Relaxed point defects in Sr3Sn4Se7 (P1)

Each is one defect in a periodic cell, named by the atoms that it adds and removes. Nearby atoms may have rearranged, and its site needn't be the most stable one. Unless it was free, the lattice is the bulk crystal's, which may come from another functional.

One Se vacancy (Se41Sn24Sr18, charge +2), relaxed in r2SCAN+rVV10:
83
Lattice="-0.467 3.1197 -11.0084 0.1178 12.3347 0.0003 17.9242 0.0026 -0.0018" pbc="T T T"
Sn 6.525 12.556 -10.583
Sn 6.548 6.387 -10.488
Se 6.456 9.145 -10.458
Se 6.481 15.298 -10.532
Se 13.245 6.226 -9.993
Se 13.4 12.401 -10.005
Sr 13.227 3.136 -9.937
Sr 13.302 9.286 -9.941
Se 2.193 2.902 -9.472
Sn 2.271 6.323 -9.46
Se 2.243 9.083 -9.463
Sn 2.311 12.5 -9.341
Se 8.762 12.372 -9.088
Sr 9 3.113 -8.89
Se 8.97 6.23 -8.906
Sr 9.082 9.28 -8.796
Sn 15.965 12.489 -8.562
Sn 15.996 6.296 -8.469
Se 15.847 2.923 -8.34
Se 15.893 9.083 -8.298
Se 4.764 6.185 -7.888
Se 4.815 12.36 -7.907
Sr 4.805 3.097 -7.825
Sr 4.851 9.24 -7.822
Sn 11.782 6.165 -7.378
Sn 11.828 12.448 -7.362
Se 11.632 2.836 -7.25
Se 11.838 8.969 -7.195
Se 0.792 12.337 -7.029
Se 0.579 6.174 -6.894
Sr 0.607 3.099 -6.814
Sr 0.684 9.22 -6.81
Sn 7.512 12.439 -6.382
Sn 7.467 6.15 -6.337
Se 7.437 2.854 -6.211
Se 7.376 8.966 -6.032
Se 14.203 12.078 -5.897
Se 14.228 5.92 -5.842
Sn 14.275 9.299 -5.828
Sn 14.344 3.169 -5.695
Sn 3.263 6.212 -5.339
Sn 3.375 12.412 -5.318
Se 3.236 2.851 -5.154
Se 3.316 9.007 -5.14
Se 10.115 12.091 -4.894
Se 10.043 5.931 -4.825
Sn 10.148 3.17 -4.635
Sn 10.215 9.325 -4.582
Sr 16.991 12.337 -4.268
Se 16.863 3.102 -4.207
Sr 16.91 6.184 -4.231
Se 17.304 9.27 -4.027
Se 5.826 5.881 -3.757
Se 5.899 12.018 -3.765
Sn 5.977 9.29 -3.696
Sn 5.914 3.145 -3.627
Sr 12.675 6.183 -3.158
Sr 12.734 12.361 -3.182
Se 12.651 3.131 -3.101
Se 12.654 9.293 -3.108
Se 1.653 5.965 -2.663
Sn 1.72 9.387 -2.654
Se 1.715 12.147 -2.694
Sn 1.681 3.214 -2.607
Sr 8.561 12.372 -2.179
Sr 8.483 6.17 -2.124
Se 8.591 9.297 -2.07
Se 8.459 3.13 -2.047
Se 15.328 6.005 -1.588
Se 15.4 12.176 -1.619
Sn 15.365 3.231 -1.528
Sn 15.424 9.403 -1.484
Se 4.191 3.158 -1.075
Sr 4.276 6.179 -1.102
Sr 4.32 12.479 -1.123
Sn 11.196 9.421 -0.609
Sn 11.184 3.252 -0.519
Se 11.1 6.023 -0.467
Se 11.163 12.186 -0.532
Sr 17.911 0.012 -0.024
Se 17.891 3.112 -0.003
Sr 17.961 6.17 -0.01
Se 17.89 9.279 -0.02

One Se vacancy (Se41Sn24Sr18, charge -2), relaxed in r2SCAN+rVV10:
83
Lattice="-0.467 3.1197 -11.0084 0.1178 12.3347 0.0003 17.9242 0.0026 -0.0018" pbc="T T T"
Se -0.351 12.416 -11
Sn 6.518 6.371 -10.564
Sn 6.464 12.606 -10.634
Se 6.419 3.07 -10.458
Se 6.408 9.155 -10.509
Sn 2.821 12.66 -10.078
Se 13.216 6.224 -10.03
Sr 13.244 9.309 -9.957
Sr 13.234 3.101 -9.921
Se 13.514 12.389 -9.898
Sn 2.291 6.389 -9.481
Se 2.258 9.112 -9.464
Se 2.218 2.917 -9.445
Se 9.01 6.193 -9.045
Sr 9.041 3.081 -8.895
Sr 9.047 9.271 -8.928
Se 9.151 12.357 -8.738
Sn 15.981 6.318 -8.484
Sn 16.134 12.478 -8.483
Se 15.893 2.927 -8.358
Se 15.882 9.087 -8.384
Se 4.894 12.401 -8.003
Se 4.773 6.23 -7.944
Sr 4.845 3.116 -7.805
Sr 4.89 9.306 -7.749
Sn 11.725 6.293 -7.469
Sn 11.797 12.389 -7.415
Se 11.651 9.02 -7.331
Se 11.651 2.847 -7.248
Se 0.536 6.15 -6.935
Sr 0.62 3.024 -6.795
Sr 0.617 9.266 -6.827
Se 0.761 12.327 -6.775
Sn 7.574 12.389 -6.464
Sn 7.518 6.281 -6.441
Se 7.493 2.829 -6.225
Se 7.575 8.976 -6.22
Se 14.247 5.951 -5.892
Se 14.37 12.151 -5.802
Sn 14.333 3.171 -5.72
Sn 14.409 9.401 -5.682
Sn 3.231 6.267 -5.385
Sn 3.263 12.327 -5.303
Se 3.201 8.963 -5.228
Se 3.245 2.8 -5.149
Se 10.03 5.897 -4.869
Se 10.104 12.072 -4.814
Sn 10.122 3.139 -4.704
Sn 10.058 9.308 -4.724
Sr 16.91 6.203 -4.256
Se 16.873 3.128 -4.18
Se 16.822 9.273 -4.239
Sr 17.002 12.325 -4.221
Se 5.818 5.731 -3.866
Sn 5.921 3.044 -3.681
Se 5.724 11.401 -3.378
Se 12.702 3.127 -3.17
Sr 12.67 6.196 -3.246
Sr 12.749 12.336 -3.191
Se 12.773 9.283 -3.06
Se 1.633 5.994 -2.708
Se 1.743 12.217 -2.693
Sn 1.678 3.215 -2.633
Sn 1.919 9.405 -2.642
Sr 8.389 6.219 -2.218
Sr 8.435 12.29 -2.199
Se 8.476 3.114 -2.083
Se 8.809 9.273 -1.997
Sn 4.849 9.359 -1.819
Sn 15.359 3.24 -1.567
Se 15.317 6.016 -1.609
Se 15.4 12.186 -1.563
Sn 15.463 9.404 -1.498
Sr 4.276 6.156 -1.171
Se 4.194 3.196 -1.105
Sr 4.33 12.569 -1.022
Sn 11.153 3.23 -0.605
Se 11.082 6 -0.606
Sn 11.214 9.395 -0.638
Se 11.162 12.187 -0.559
Se 17.902 3.128 -0.038
Sr 0.062 6.208 -0.027
Sr 0.137 12.338 -0.019

One Sr vacancy (Se42Sn24Sr17, charge -2), relaxed in r2SCAN+rVV10:
83
Lattice="-0.467 3.1197 -11.0084 0.1178 12.3347 0.0003 17.9242 0.0026 -0.0018" pbc="T T T"
Sn 6.485 6.333 -10.501
Se 6.448 9.125 -10.484
Sn 6.564 12.496 -10.542
Se 6.49 15.28 -10.508
Se 13.182 6.205 -9.981
Se 13.232 12.38 -9.985
Sr 13.229 3.111 -9.91
Sr 13.285 9.267 -9.884
Sn 2.34 12.489 -9.469
Se 2.159 2.924 -9.412
Sn 2.228 6.334 -9.367
Se 2.212 9.109 -9.413
Se 8.911 6.184 -9.014
Se 9.034 12.344 -8.987
Sr 9.011 3.082 -8.898
Sr 9.077 9.243 -8.867
Se 15.868 2.911 -8.351
Sn 16.064 6.323 -8.392
Sn 16.094 12.485 -8.437
Se 15.938 9.086 -8.334
Se 4.794 6.184 -7.896
Se 4.821 12.352 -7.88
Sr 4.808 3.09 -7.822
Sr 4.856 9.239 -7.811
Sn 11.826 6.187 -7.363
Sn 11.82 12.411 -7.419
Se 11.603 2.833 -7.281
Se 11.674 8.993 -7.216
Se 0.641 6.185 -6.995
Se 0.602 12.351 -6.888
Sr 0.544 3.128 -6.732
Sr 0.616 9.213 -6.739
Sn 7.482 6.221 -6.392
Sn 7.57 12.426 -6.414
Se 7.461 2.829 -6.26
Se 7.498 8.983 -6.201
Se 14.22 5.999 -5.932
Se 14.312 12.125 -5.868
Sn 14.408 3.239 -5.637
Sn 14.498 9.329 -5.642
Sn 3.328 12.418 -5.317
Se 3.211 2.838 -5.198
Sn 3.212 6.224 -5.225
Se 3.26 8.999 -5.146
Se 10.055 5.91 -4.802
Se 10.088 12.062 -4.82
Sn 10.152 3.156 -4.698
Sn 10.224 9.302 -4.72
Se 16.8 3.188 -4.171
Sr 16.96 12.386 -4.202
Se 16.912 9.299 -4.139
Se 5.824 5.926 -3.768
Se 5.864 12.081 -3.774
Sn 5.884 3.151 -3.578
Sn 5.954 9.312 -3.608
Sr 12.778 6.189 -3.205
Sr 12.75 12.358 -3.206
Se 12.669 3.131 -3.138
Se 12.741 9.297 -3.126
Se 1.696 5.98 -2.726
Se 1.703 12.11 -2.673
Sn 1.697 3.264 -2.599
Sn 1.716 9.336 -2.612
Sr 8.485 6.159 -2.156
Sr 8.524 12.337 -2.167
Se 8.423 3.11 -2.09
Se 8.452 9.272 -2.055
Sn 15.429 3.32 -1.589
Sn 15.497 9.353 -1.644
Se 15.374 12.146 -1.569
Se 15.308 6.029 -1.523
Se 4.208 3.076 -1.18
Sr 4.267 6.133 -1.089
Se 4.236 9.244 -1.07
Sr 4.306 12.318 -1.088
Sn 11.213 3.245 -0.518
Se 11.127 6.018 -0.533
Sn 11.274 9.394 -0.54
Se 11.183 12.176 -0.549
Sr 0.056 6.175 -0.106
Sr 17.915 0.012 -0.015
Se 17.934 3.119 -0.032
Se 17.983 9.279 -0.009

One Sn vacancy (Se42Sn23Sr18, charge -2), loosely relaxed in r2SCAN+rVV10:
83
Lattice="-0.467 3.1197 -11.0084 0.1178 12.3347 0.0003 17.9242 0.0026 -0.0018" pbc="T T T"
Sr 17.514 9.267 -10.983
Sn 6.587 6.355 -10.517
Se 6.454 9.124 -10.527
Sn 6.596 12.506 -10.534
Se 6.504 15.28 -10.498
Se 13.166 6.218 -10.035
Se 13.24 12.384 -9.999
Sr 13.225 3.125 -9.882
Sr 13.267 9.273 -9.886
Sn 2.358 12.464 -9.498
Se 2.21 2.909 -9.434
Sn 2.341 6.289 -9.429
Se 2.258 9.091 -9.398
Se 9.078 6.187 -9.102
Se 9.052 12.358 -8.972
Sr 9.042 9.223 -8.859
Sr 8.985 3.131 -8.836
Sn 16.121 12.495 -8.453
Se 15.907 2.906 -8.407
Sn 16.02 6.296 -8.42
Se 15.916 9.07 -8.324
Se 4.726 6.169 -7.922
Se 4.855 12.337 -7.882
Sr 4.844 3.083 -7.796
Sr 4.928 9.217 -7.806
Sn 11.775 12.425 -7.379
Se 11.598 2.841 -7.258
Sn 11.631 6.229 -7.275
Se 11.646 9.01 -7.223
Se 0.486 6.179 -6.882
Se 0.591 12.341 -6.871
Sr 0.588 3.083 -6.803
Sr 0.647 9.242 -6.768
Sn 7.55 12.353 -6.352
Se 7.456 2.96 -6.174
Se 7.538 9.235 -6.181
Se 14.25 5.979 -5.835
Se 14.304 12.131 -5.833
Sn 14.328 3.195 -5.61
Sn 14.39 9.354 -5.648
Sn 3.395 6.222 -5.316
Sn 3.388 12.419 -5.347
Se 3.205 2.836 -5.186
Se 3.313 9.004 -5.168
Se 10.111 5.945 -4.852
Sn 10.065 9.302 -4.776
Se 10.116 12.091 -4.822
Sn 10.124 3.218 -4.715
Se 16.849 3.117 -4.197
Sr 16.907 6.172 -4.193
Se 16.882 9.283 -4.17
Sr 16.97 12.355 -4.205
Se 5.789 5.934 -3.8
Sn 6.046 9.314 -3.774
Se 5.883 12.104 -3.775
Sn 5.93 3.182 -3.691
Se 12.742 3.105 -3.238
Sr 12.68 6.163 -3.186
Sr 12.737 12.353 -3.17
Se 12.789 9.285 -3.104
Se 1.717 12.105 -2.674
Se 1.63 5.946 -2.624
Sn 1.795 9.343 -2.562
Sn 1.686 3.19 -2.532
Sr 8.474 6.194 -2.256
Sr 8.543 12.364 -2.157
Se 8.387 3.142 -2.105
Se 8.483 9.303 -2.059
Sn 15.376 9.385 -1.551
Se 15.381 12.168 -1.557
Sn 15.31 3.221 -1.494
Se 15.321 6.015 -1.539
Sr 4.264 6.128 -1.095
Sr 4.332 12.308 -1.102
Se 4.168 3.068 -1.043
Se 4.236 9.234 -1.05
Sn 11.128 3.223 -0.453
Se 11.093 6.023 -0.518
Sn 11.249 9.394 -0.532
Se 11.168 12.176 -0.506
Se 17.839 3.089 -0.046
Se 0.096 9.246 -0.001
Sr 0.148 12.317 -0.019

One interstitial Se atom (Se43Sn24Sr18, charge -2), loosely relaxed in r2SCAN+rVV10:
85
Lattice="-0.467 3.1197 -11.0084 0.1178 12.3347 0.0003 17.9242 0.0026 -0.0018" pbc="T T T"
Sr -0.411 3.133 -10.853
Se -0.044 12.385 -10.761
Sn 6.553 6.378 -10.561
Se 6.469 9.154 -10.55
Se 6.355 3.048 -10.345
Sn 6.427 12.57 -10.269
Se 13.225 6.182 -10.134
Sr 13.285 9.267 -10.012
Sr 13.224 3.074 -9.887
Se 13.366 12.354 -9.897
Sn 2.233 6.291 -9.47
Se 2.198 9.071 -9.479
Se 2.233 2.9 -9.319
Sn 2.299 12.449 -9.348
Se 8.989 6.155 -9.049
Sr 9.029 3.039 -8.86
Sr 9.078 9.213 -8.891
Se 9 12.321 -8.894
Sn 15.984 6.34 -8.482
Se 15.933 9.091 -8.389
Sn 16.018 12.428 -8.354
Se 15.838 2.875 -8.27
Se 4.617 6.166 -7.948
Sr 4.82 9.233 -7.883
Sr 4.835 3.08 -7.691
Sn 11.764 6.101 -7.451
Se 4.928 12.327 -7.481
Sn 11.799 12.365 -7.516
Se 11.891 8.784 -7.372
Se 11.638 2.713 -7.264
Se 0.517 6.181 -6.909
Sr 0.655 9.255 -6.808
Se 0.664 12.342 -6.799
Sr 0.593 3.072 -6.75
Sn 7.467 5.993 -6.484
Sn 7.54 12.307 -6.37
Se 7.468 2.665 -6.162
Se 7.277 8.66 -6.221
Se 14.245 5.908 -5.868
Se 14.398 12.103 -5.804
Sn 9.86 9.987 -5.68
Sn 14.358 3.155 -5.631
Sn 14.493 9.354 -5.589
Sn 3.27 6.245 -5.349
Se 9.953 5.694 -5.175
Se 3.28 9.019 -5.156
Sn 3.356 12.376 -5.184
Se 3.198 2.855 -5.09
Sn 10.123 2.967 -4.74
Se 10.288 12.406 -4.504
Se 16.843 3.118 -4.203
Sr 16.902 6.181 -4.234
Se 17.022 9.286 -4.148
Sr 17.059 12.35 -4.136
Se 5.804 5.836 -3.823
Sn 5.899 3.089 -3.574
Se 10.397 8.513 -3.649
Se 5.872 12.038 -3.641
Sn 5.85 9.288 -3.539
Sr 12.571 6.326 -3.315
Se 12.668 3.195 -3.156
Sr 12.905 12.414 -3.088
Se 13.388 9.378 -2.88
Se 1.64 5.94 -2.671
Sn 1.693 3.172 -2.574
Sn 1.76 9.36 -2.455
Se 1.693 12.111 -2.467
Sr 8.517 6.342 -2.345
Se 8.405 3.188 -2.07
Sr 8.517 12.375 -2.035
Se 15.286 6.02 -1.648
Se 8.105 9.374 -1.606
Sn 15.332 3.237 -1.542
Se 15.514 12.237 -1.459
Sn 15.586 9.439 -1.414
Se 4.161 3.062 -1.088
Sr 4.284 6.124 -1.121
Se 4.231 9.225 -0.997
Sn 11.025 9.376 -1.031
Sr 4.345 12.294 -0.983
Sn 11.204 3.225 -0.626
Se 11.09 6 -0.58
Se 11.194 12.156 -0.535
Se 17.845 3.121 -0.018
Sr 17.938 6.189 -0.048

One interstitial Sr atom (Se42Sn24Sr19, charge +2), loosely relaxed in r2SCAN+rVV10:
85
Lattice="-0.467 3.1197 -11.0084 0.1178 12.3347 0.0003 17.9242 0.0026 -0.0018" pbc="T T T"
Sr -0.463 3.119 -10.984
Se 17.515 12.377 -10.978
Se 6.426 9.148 -10.552
Sn 6.566 12.541 -10.57
Sn 6.479 6.396 -10.537
Se 6.373 2.956 -10.371
Se 13.225 6.212 -10.02
Sr 13.303 9.282 -9.999
Sr 13.305 3.11 -9.879
Se 13.472 12.369 -9.849
Sn 2.261 6.284 -9.471
Se 2.131 2.886 -9.391
Se 2.175 9.047 -9.439
Sn 2.187 12.485 -9.314
Se 8.97 6.164 -8.993
Sr 9.098 9.246 -8.99
Se 8.963 12.386 -8.994
Sr 9.083 3.103 -8.844
Sn 15.978 6.277 -8.462
Se 15.887 9.051 -8.35
Sn 15.948 12.45 -8.428
Se 15.875 2.88 -8.283
Se 4.765 6.198 -7.923
Sr 4.798 9.268 -7.901
Se 4.835 12.404 -7.862
Sr 4.735 3.141 -7.797
Sn 11.788 6.138 -7.487
Se 11.797 8.927 -7.337
Sn 11.841 12.442 -7.289
Se 11.712 2.832 -7.227
Se 0.57 6.174 -6.894
Sr 0.583 3.083 -6.753
Sr 0.58 9.244 -6.823
Se 0.841 12.34 -6.792
Sn 7.375 12.663 -6.773
Se 7.414 8.815 -6.599
Sn 7.468 6.182 -6.539
Se 7.394 2.9 -6.297
Se 14.256 5.922 -5.9
Sn 14.486 9.297 -5.771
Se 14.302 12.09 -5.843
Sn 14.35 3.15 -5.702
Sn 3.179 6.147 -5.333
Se 3.146 8.967 -5.192
Sn 3.363 12.458 -5.201
Se 3.186 2.875 -5.124
Sn 10.618 8.932 -4.874
Se 10.159 6.307 -4.835
Sn 10.145 2.989 -4.635
Se 10.189 12.597 -4.606
Sr 7.936 10.605 -4.457
Sr 16.914 6.167 -4.239
Se 16.895 9.283 -4.172
Sr 16.995 12.349 -4.21
Se 16.864 3.102 -4.145
Se 5.72 6.294 -3.734
Sn 5.9 3.019 -3.569
Sn 5.342 8.917 -3.57
Se 6.007 12.641 -3.501
Sr 12.749 6.08 -3.199
Se 12.646 3.041 -3.122
Se 12.747 9.177 -3.147
Sr 12.805 12.3 -3.124
Se 1.637 5.94 -2.705
Sn 1.677 3.169 -2.587
Sn 1.6 9.342 -2.559
Se 1.7 12.107 -2.64
Sr 8.459 6.325 -2.196
Se 8.441 3.289 -2.123
Se 8.7 9.427 -1.85
Sr 8.675 12.678 -1.782
Se 15.36 5.96 -1.599
Se 15.438 12.118 -1.553
Sn 15.427 3.191 -1.548
Sn 15.497 9.371 -1.456
Se 4.185 3.043 -1.063
Sr 4.225 6.096 -1.074
Se 4.141 9.176 -1.135
Sr 4.328 12.288 -1.011
Sn 11.221 3.237 -0.596
Se 11.133 6 -0.602
Sn 11.226 9.395 -0.591
Se 11.308 12.147 -0.444
Se 17.897 3.092 -0.011
Sr 17.976 6.138 -0.037

One interstitial Sn atom (Se42Sn25Sr18, charge +2), loosely relaxed in r2SCAN+rVV10:
85
Lattice="-0.467 3.1197 -11.0084 0.1178 12.3347 0.0003 17.9242 0.0026 -0.0018" pbc="T T T"
Sr -0.466 3.126 -10.989
Se 17.431 6.219 -11.009
Se 17.532 12.384 -11.004
Sn 6.562 12.494 -10.559
Sn 6.502 6.337 -10.55
Se 6.436 9.099 -10.539
Se 6.501 15.253 -10.423
Se 13.235 6.225 -9.979
Sr 13.297 9.296 -9.958
Sr 13.27 3.118 -9.911
Se 13.451 12.385 -9.887
Sn 2.254 6.282 -9.468
Se 2.178 9.045 -9.45
Se 2.135 2.882 -9.397
Sn 2.161 12.49 -9.316
Se 8.979 6.142 -8.965
Sr 9.114 9.223 -9.003
Sr 9.06 3.076 -8.88
Se 8.988 12.345 -8.892
Sn 15.974 6.282 -8.448
Sn 15.921 12.467 -8.436
Se 15.854 2.9 -8.299
Se 15.894 9.064 -8.317
Se 4.763 6.171 -7.894
Sr 4.788 9.245 -7.926
Sr 4.756 3.107 -7.818
Se 4.872 12.366 -7.827
Sn 11.769 6.181 -7.46
Se 11.753 9.01 -7.274
Sn 11.802 12.477 -7.302
Se 11.692 2.9 -7.25
Se 0.6 6.19 -6.872
Sr 0.575 3.101 -6.765
Sr 0.618 9.254 -6.805
Se 0.799 12.354 -6.828
Sn 7.382 12.592 -6.679
Se 7.41 8.759 -6.599
Sn 7.477 6.097 -6.481
Se 7.412 2.854 -6.274
Se 14.26 5.939 -5.884
Se 14.327 12.107 -5.852
Sn 14.48 9.327 -5.771
Sn 14.346 3.168 -5.708
Sn 3.212 6.183 -5.347
Se 3.248 9.026 -5.182
Sn 3.366 12.483 -5.2
Se 3.187 2.915 -5.142
Se 10.102 6.358 -4.819
Sn 10.525 8.988 -4.802
Sn 10.173 3.003 -4.654
Se 10.21 12.638 -4.702
Sn 7.899 10.517 -4.629
Sr 16.917 6.18 -4.224
Se 16.93 9.293 -4.166
Sr 16.997 12.361 -4.212
Se 16.858 3.116 -4.145
Se 5.794 6.36 -3.741
Sn 5.883 3.026 -3.57
Sn 5.492 8.993 -3.58
Se 5.93 12.667 -3.561
Sr 12.735 6.098 -3.204
Se 12.665 3.058 -3.115
Se 12.687 9.204 -3.121
Sr 12.799 12.322 -3.146
Se 1.637 5.967 -2.68
Sn 1.678 3.201 -2.585
Sn 1.621 9.364 -2.587
Se 1.703 12.128 -2.641
Sr 8.477 6.212 -2.163
Se 8.448 3.155 -2.076
Sr 8.612 12.468 -1.966
Se 8.661 9.301 -1.853
Se 15.34 5.977 -1.582
Se 15.431 12.131 -1.563
Sn 15.419 3.21 -1.54
Sn 15.481 9.386 -1.453
Se 4.251 9.211 -1.167
Se 4.189 3.061 -1.055
Sr 4.244 6.112 -1.087
Sr 4.326 12.319 -1.019
Sn 11.207 3.194 -0.592
Se 11.153 5.964 -0.593
Sn 11.178 9.372 -0.597
Se 11.248 12.125 -0.492
Sr 17.965 6.147 -0.023

Sn in place of one Se atom (Se41Sn25Sr18, charge -2), relaxed in r2SCAN+rVV10:
84
Lattice="-0.467 3.1197 -11.0084 0.1178 12.3347 0.0003 17.9242 0.0026 -0.0018" pbc="T T T"
Sr 17.495 9.264 -10.962
Se 17.487 12.377 -11.001
Sn 6.597 12.482 -10.551
Se 6.458 9.195 -10.523
Se 6.513 15.244 -10.497
Sn 6.443 6.403 -10.381
Se 13.174 6.22 -10.012
Se 13.264 12.379 -10.021
Sr 13.247 3.125 -9.927
Sr 13.27 9.272 -9.886
Sn 2.373 6.378 -9.466
Sn 2.328 12.443 -9.498
Se 2.173 2.885 -9.44
Se 2.232 9.187 -9.433
Se 9.009 6.212 -8.992
Se 9.055 12.369 -8.969
Sr 9.002 3.113 -8.857
Sr 9.061 9.27 -8.882
Sn 16.103 12.497 -8.456
Se 15.883 2.922 -8.357
Sn 16.019 6.29 -8.425
Se 15.896 9.079 -8.298
Sn 4.844 6.03 -7.958
Se 4.811 12.251 -7.902
Sr 4.794 2.853 -7.808
Sr 4.877 9.257 -7.837
Sn 11.802 12.455 -7.419
Se 11.671 2.844 -7.34
Sn 11.688 6.214 -7.307
Se 11.665 8.996 -7.228
Se 0.525 6.197 -6.887
Se 0.607 12.352 -6.884
Sr 0.611 3.109 -6.788
Sr 0.652 9.253 -6.788
Sn 7.344 6.287 -6.48
Sn 7.568 12.389 -6.379
Se 7.424 2.813 -6.209
Se 7.523 9.097 -6.194
Se 14.254 5.962 -5.817
Se 14.303 12.122 -5.834
Sn 14.319 3.189 -5.651
Sn 14.395 9.35 -5.668
Sn 3.384 6.277 -5.45
Sn 3.336 12.392 -5.309
Se 3.211 2.827 -5.123
Se 3.284 9.101 -5.145
Se 10.169 5.945 -4.775
Se 10.101 12.079 -4.831
Sn 10.159 9.297 -4.712
Sn 10.124 3.189 -4.629
Se 16.832 3.119 -4.204
Sr 16.937 6.173 -4.185
Se 16.897 9.291 -4.181
Sr 16.981 12.365 -4.217
Se 5.842 5.934 -3.779
Se 5.88 12.095 -3.767
Sn 5.959 3.171 -3.653
Sn 5.972 9.327 -3.659
Se 12.65 3.108 -3.158
Sr 12.718 6.17 -3.155
Sr 12.737 12.348 -3.188
Se 12.748 9.289 -3.104
Se 1.722 12.101 -2.666
Se 1.595 5.947 -2.556
Sn 1.802 9.331 -2.627
Sn 1.699 3.224 -2.539
Se 8.543 3.133 -2.235
Sr 8.496 6.175 -2.197
Se 8.493 9.292 -2.079
Sr 8.529 12.367 -2.145
Se 15.391 12.173 -1.585
Sn 15.335 3.219 -1.483
Se 15.325 6.02 -1.53
Sn 15.414 9.386 -1.547
Se 4.194 3.1 -1.099
Sr 4.265 6.156 -1.111
Se 4.253 9.259 -1.081
Sr 4.34 12.34 -1.071
Sn 11.147 3.243 -0.54
Se 11.116 6.027 -0.515
Sn 11.253 9.408 -0.547
Se 11.176 12.187 -0.529
Se 17.763 3.084 -0.027
Sr 0.135 12.324 -0.004
